Relaxed structures: Pmc21 ScAlN2(100) [wurtzite (11-20)] on Pnnm OsP2(001)

1 cell of ScAlN2(100) on 1 of OsP2(001), with [001] along [100]; the film is strained by +3.1% and −0.4% in the plane and −0.9% along its normal. The learned potential PET-MAD placed the film on the substrate, for up to three pairs of terminations. DFT then relaxed up to 6 Å on each side of the interface, with the rest of the substrate held and the rest of the film rigid, and the same atoms of each slab alone.

The interface (12 Al, 24 N, 16 Os, 32 P and 12 Sc atoms), relaxed in r2SCAN+rVV10:
96
Lattice="5.088 0 0 0 5.8946 0 0 0 56" pbc="T T F"
P 3.321 0.791 7.124
Os 2.544 2.951 7.141
P 1.764 5.108 7.121
P 0.844 2.211 8.438
P 4.247 3.684 8.437
Os 0.005 0 8.504
P 3.366 0.753 9.954
Os 2.544 2.948 9.97
P 1.725 5.144 9.954
Os 0.001 0 11.387
P 0.832 2.211 11.404
P 4.258 3.682 11.402
P 3.372 0.748 12.853
Os 2.544 2.947 12.853
P 1.716 5.146 12.853
Os 0 0 14.319
P 0.828 2.199 14.319
P 4.26 3.696 14.319
P 3.372 0.748 15.784
Os 2.544 2.947 15.784
P 1.716 5.146 15.784
Os 0 0 17.25
P 0.828 2.199 17.25
P 4.26 3.696 17.25
P 3.372 0.748 18.715
Os 2.544 2.947 18.715
P 1.716 5.146 18.715
Os 0 0 20.181
P 0.828 2.199 20.181
P 4.26 3.696 20.181
P 3.372 0.748 21.647
Os 2.544 2.947 21.647
P 1.716 5.146 21.647
Os 0 0 23.112
P 0.828 2.199 23.112
P 4.26 3.696 23.112
P 3.373 0.745 24.592
Os 2.543 2.941 24.572
P 1.714 5.146 24.582
P 4.263 3.675 26.044
Os 0 5.88 26.033
P 0.831 2.186 26.053
Os 2.542 2.951 27.455
P 1.72 5.095 27.494
P 3.43 0.765 27.611
Os 0.103 0.052 28.886
P 4.178 3.714 29.028
P 0.83 2.293 29.139
N 3.569 3.67 30.718
N 1.012 5.324 30.823
Al 1.685 3.578 30.896
Al 4.25 5.376 31.083
Sc 1.634 0.584 32.392
Sc 4.223 2.58 32.401
N 3.785 0.512 32.541
N 1.271 2.676 32.536
Al 1.754 3.614 34.118
N 3.656 3.699 34.056
N 1.103 5.385 34.086
Al 4.302 5.468 34.144
N 3.841 0.528 35.741
Sc 1.682 0.573 35.741
Sc 4.223 2.632 35.741
N 1.295 2.678 35.74
Al 1.752 3.613 37.385
N 3.64 3.718 37.387
N 1.097 5.383 37.386
Al 4.296 5.487 37.387
N 3.841 0.528 39.032
Sc 1.682 0.573 39.032
Sc 4.223 2.632 39.032
N 1.295 2.678 39.031
Al 1.752 3.613 40.676
N 3.64 3.718 40.678
N 1.097 5.383 40.677
Al 4.296 5.487 40.678
N 3.841 0.528 42.323
Sc 1.682 0.573 42.323
Sc 4.223 2.632 42.323
N 1.295 2.678 42.322
Al 1.752 3.613 43.967
N 3.64 3.718 43.969
N 1.097 5.383 43.967
Al 4.296 5.487 43.969
N 3.829 0.527 45.583
Sc 1.669 0.571 45.617
Sc 4.212 2.637 45.619
N 1.284 2.683 45.584
Al 1.706 3.583 47.256
N 3.611 3.729 47.306
N 1.068 5.377 47.305
Al 4.252 5.522 47.256
N 3.729 0.646 48.764
N 1.182 2.568 48.766
Sc 1.654 0.605 48.915
Sc 4.197 2.609 48.917

The strained slab of Pmc21 ScAlN2(100) [wurtzite (11-20)] alone (12 Al, 24 N and 12 Sc atoms), relaxed in r2SCAN+rVV10:
48
Lattice="5.088 0 0 0 5.8946 0 0 0 32" pbc="T T F"
N 3.552 3.653 6.957
N 1.008 5.358 6.957
Al 1.795 3.777 7.238
Al 4.339 5.233 7.238
Sc 1.627 0.566 8.53
Sc 4.171 2.549 8.53
N 3.774 0.463 8.621
N 1.23 2.652 8.62
N 3.613 3.663 10.215
N 1.069 5.347 10.215
Al 1.718 3.578 10.256
Al 4.263 5.431 10.256
Sc 1.645 0.528 11.868
N 3.804 0.482 11.868
N 1.258 2.632 11.867
Sc 4.186 2.587 11.868
Al 1.715 3.568 13.512
N 3.603 3.672 13.514
N 1.06 5.337 13.513
Al 4.259 5.441 13.514
Sc 1.645 0.528 15.159
N 3.804 0.482 15.159
N 1.258 2.632 15.158
Sc 4.186 2.587 15.159
Al 1.715 3.568 16.803
N 3.603 3.672 16.805
N 1.06 5.337 16.803
Al 4.259 5.441 16.805
Sc 1.645 0.528 18.45
N 3.804 0.482 18.45
N 1.258 2.632 18.449
Sc 4.186 2.587 18.45
Al 1.715 3.568 20.094
N 3.603 3.672 20.096
N 1.06 5.337 20.094
Al 4.259 5.441 20.096
Sc 1.632 0.525 21.743
N 3.792 0.481 21.71
N 1.248 2.637 21.711
Sc 4.175 2.591 21.746
Al 1.669 3.538 23.383
N 3.574 3.683 23.433
N 1.031 5.331 23.432
Al 4.215 5.476 23.383
N 3.692 0.601 24.891
N 1.145 2.522 24.893
Sc 1.617 0.56 25.042
Sc 4.16 2.563 25.044

The interface (12 Al, 24 N, 16 Os, 32 P and 12 Sc atoms), relaxed in r2SCAN+rVV10:
96
Lattice="5.088 0 0 0 5.8946 0 0 0 56" pbc="T T F"
P 3.321 0.791 7.148
P 1.764 5.108 7.145
Os 2.544 2.951 7.165
Os 0.005 0 8.528
P 0.844 2.211 8.463
P 4.247 3.684 8.461
P 3.366 0.753 9.978
Os 2.544 2.948 9.994
P 1.725 5.144 9.978
Os 0.001 0 11.411
P 0.832 2.211 11.428
P 4.258 3.682 11.427
P 3.372 0.748 12.877
Os 2.544 2.947 12.877
P 1.716 5.146 12.877
Os 0 0 14.343
P 0.828 2.199 14.343
P 4.26 3.696 14.343
P 3.372 0.748 15.808
Os 2.544 2.947 15.808
P 1.716 5.146 15.808
Os 0 0 17.274
P 0.828 2.199 17.274
P 4.26 3.696 17.274
P 3.372 0.748 18.74
Os 2.544 2.947 18.74
P 1.716 5.146 18.74
Os 0 0 20.205
P 0.828 2.199 20.205
P 4.26 3.696 20.205
P 3.372 0.748 21.671
Os 2.544 2.947 21.671
P 1.716 5.146 21.671
Os 0 0 23.137
P 0.828 2.199 23.137
P 4.26 3.696 23.137
P 3.368 0.752 24.599
Os 2.541 2.947 24.601
P 1.713 5.145 24.606
Os 5.082 0.005 26.057
P 0.826 2.209 26.1
P 4.266 3.697 26.064
P 3.391 0.754 27.536
Os 2.565 2.942 27.525
P 1.655 5.161 27.573
Os 5.019 0.022 28.999
P 4.092 3.893 28.991
P 1.267 2.02 29.291
Sc 2.318 5.583 30.608
Sc 4.169 2.125 30.751
N 1.975 1.93 30.867
N 4.348 0.099 31.013
N 1.594 4.737 32.354
Al 2.2 2.988 32.507
N 4.093 3.173 32.485
Al 4.811 4.91 32.472
Sc 2.182 5.833 34.035
N 1.774 2.041 34.093
Sc 4.713 2.003 34.058
N 4.331 5.803 34.106
Al 2.261 2.988 35.708
N 4.149 3.093 35.709
N 1.605 4.758 35.708
Al 4.805 4.862 35.709
Sc 4.732 2.007 37.354
N 1.804 2.053 37.353
Sc 2.191 5.842 37.354
N 4.35 5.797 37.354
Al 2.261 2.988 38.999
N 4.149 3.093 39
N 1.605 4.758 38.999
Al 4.805 4.862 39
Sc 4.732 2.007 40.645
N 1.804 2.053 40.644
Sc 2.191 5.842 40.645
N 4.35 5.797 40.645
Al 2.261 2.988 42.29
N 4.149 3.093 42.291
N 1.605 4.758 42.29
Al 4.805 4.862 42.291
Sc 4.732 2.007 43.936
N 1.804 2.053 43.935
Sc 2.191 5.842 43.936
N 4.35 5.797 43.936
Al 2.257 2.996 45.542
Al 4.801 4.854 45.543
N 4.147 3.088 45.595
N 1.603 4.762 45.595
N 1.776 2.071 47.182
N 4.32 5.781 47.182
Sc 4.72 1.976 47.272
Sc 2.176 5.876 47.271
Al 2.34 3.206 48.544
Al 4.883 4.646 48.545
N 4.093 3.072 48.847
N 1.549 4.779 48.847

The strained slab of Pmc21 ScAlN2(100) [wurtzite (11-20)] alone (12 Al, 24 N and 12 Sc atoms), relaxed in r2SCAN+rVV10:
48
Lattice="5.088 0 0 0 5.8946 0 0 0 32" pbc="T T F"
Sc 2.014 0.147 6.978
Sc 4.558 2.156 6.978
N 4.074 0.202 7.131
N 1.529 2.101 7.13
Al 2.069 3.134 8.629
N 3.969 3.276 8.575
N 1.425 4.92 8.574
Al 4.613 5.063 8.629
Sc 2.018 0.12 10.248
Sc 4.561 2.18 10.248
N 4.176 0.072 10.289
N 1.632 2.228 10.288
Al 2.108 3.16 11.904
N 3.996 3.264 11.906
N 1.452 4.929 11.904
Al 4.652 5.033 11.905
N 1.651 2.224 13.55
Sc 2.038 0.119 13.55
N 4.197 0.074 13.551
Sc 4.579 2.179 13.551
Al 2.108 3.16 15.195
N 3.996 3.264 15.197
N 1.452 4.929 15.195
Al 4.652 5.033 15.196
Sc 2.038 0.119 16.841
N 4.197 0.074 16.841
N 1.651 2.224 16.841
Sc 4.579 2.179 16.842
Al 2.108 3.16 18.486
N 3.996 3.264 18.488
N 1.452 4.929 18.486
Al 4.652 5.033 18.487
Sc 2.038 0.119 20.132
N 4.197 0.074 20.132
N 1.651 2.224 20.132
Sc 4.579 2.179 20.133
Al 2.105 3.168 21.738
Al 4.649 5.026 21.739
N 3.994 3.26 21.791
N 1.45 4.934 21.791
N 4.167 0.058 23.378
N 1.623 2.243 23.378
Sc 2.024 0.153 23.467
Sc 4.567 2.147 23.468
Al 2.188 3.378 24.741
Al 4.73 4.818 24.741
N 3.941 3.244 25.044
N 1.396 4.951 25.044
